Relaxed surfaces of SrRh (I41/amd)

Miller indices refer to the conventional cell with roughly a = 4.6 Å, c = 20.9 Å. A slab's termination, or an adsorbate's site, needn't be the most stable one. Unless it was free, the lattice is the bulk crystal's, which may come from another functional.

A (001) slab (4 Rh and 4 Sr atoms), relaxed in RPBE:
8
Lattice="4.6613 0 0 0 4.6613 0 0 0 23.8225" pbc="T T F"
Sr 0 1.165 7.689
Rh 2.331 3.496 8.811
Rh 0 3.496 9.657
Sr 2.331 1.165 10.771
Sr 0 3.496 13.052
Rh 2.331 1.165 14.165
Rh 2.331 3.496 15.012
Sr 0 1.165 16.133

A (001) slab with H added as an adsorbate (1 H, 8 Rh and 8 Sr atoms), relaxed in RPBE with the first 8 atoms held:
17
Lattice="4.6613 4.6613 0 -4.6613 4.6613 0 0 0 23.8225" pbc="T T F"
Sr 0 1.165 6.439
Sr 0 5.827 6.439
Rh -2.331 3.496 7.561
Rh 2.331 3.496 7.561
Rh 0 3.496 8.407
Rh 0 8.157 8.407
Sr -2.331 5.827 9.521
Sr 2.331 5.827 9.521
Sr 0.034 3.496 11.798
Sr -0.025 8.157 11.79
Rh -2.329 5.813 12.925
Rh 2.332 5.84 12.925
Rh 2.338 3.496 13.772
Rh -2.349 3.496 13.85
Sr 0.003 1.164 14.88
Sr 0.003 5.828 14.88
H -2.427 3.496 15.494

A (001) slab with H added as an adsorbate (1 H, 8 Rh and 8 Sr atoms), relaxed in RPBE with the first 8 atoms held:
17
Lattice="4.6613 4.6613 0 -4.6613 4.6613 0 0 0 23.8225" pbc="T T F"
Sr 0 1.165 6.439
Sr 0 5.827 6.439
Rh -2.331 3.496 7.561
Rh 2.331 3.496 7.561
Rh 0 3.496 8.407
Rh 0 8.157 8.407
Sr -2.331 5.827 9.521
Sr 2.331 5.827 9.521
Sr -0.02 3.496 11.847
Sr 0.02 8.157 11.847
Rh -2.331 5.918 12.853
Rh 2.331 5.851 13.113
Rh 2.331 3.508 13.818
Rh -2.331 3.635 13.835
H 2.331 6.674 14.678
Sr 0.103 1.142 14.944
Sr -0.103 5.804 14.944

A (001) slab with CH3 added as an adsorbate (1 C, 3 H, 8 Rh and 8 Sr atoms), relaxed in RPBE with the first 8 atoms held:
20
Lattice="4.6613 4.6613 0 -4.6613 4.6613 0 0 0 23.8225" pbc="T T F"
Sr 0 1.165 6.439
Sr 0 5.827 6.439
Rh -2.331 3.496 7.561
Rh 2.331 3.496 7.561
Rh 0 3.496 8.407
Rh 0 8.157 8.407
Sr -2.331 5.827 9.521
Sr 2.331 5.827 9.521
Sr -0.011 3.496 11.795
Sr 0.007 8.157 11.795
Rh 2.303 5.779 12.924
Rh -2.358 5.874 12.924
Rh -2.353 3.496 13.754
Rh 2.239 3.496 13.985
Sr -0.025 1.173 14.837
Sr -0.025 5.819 14.837
C 1.844 3.496 16.092
H 0.77 3.496 16.408
H 2.28 2.621 16.615
H 2.28 4.371 16.615
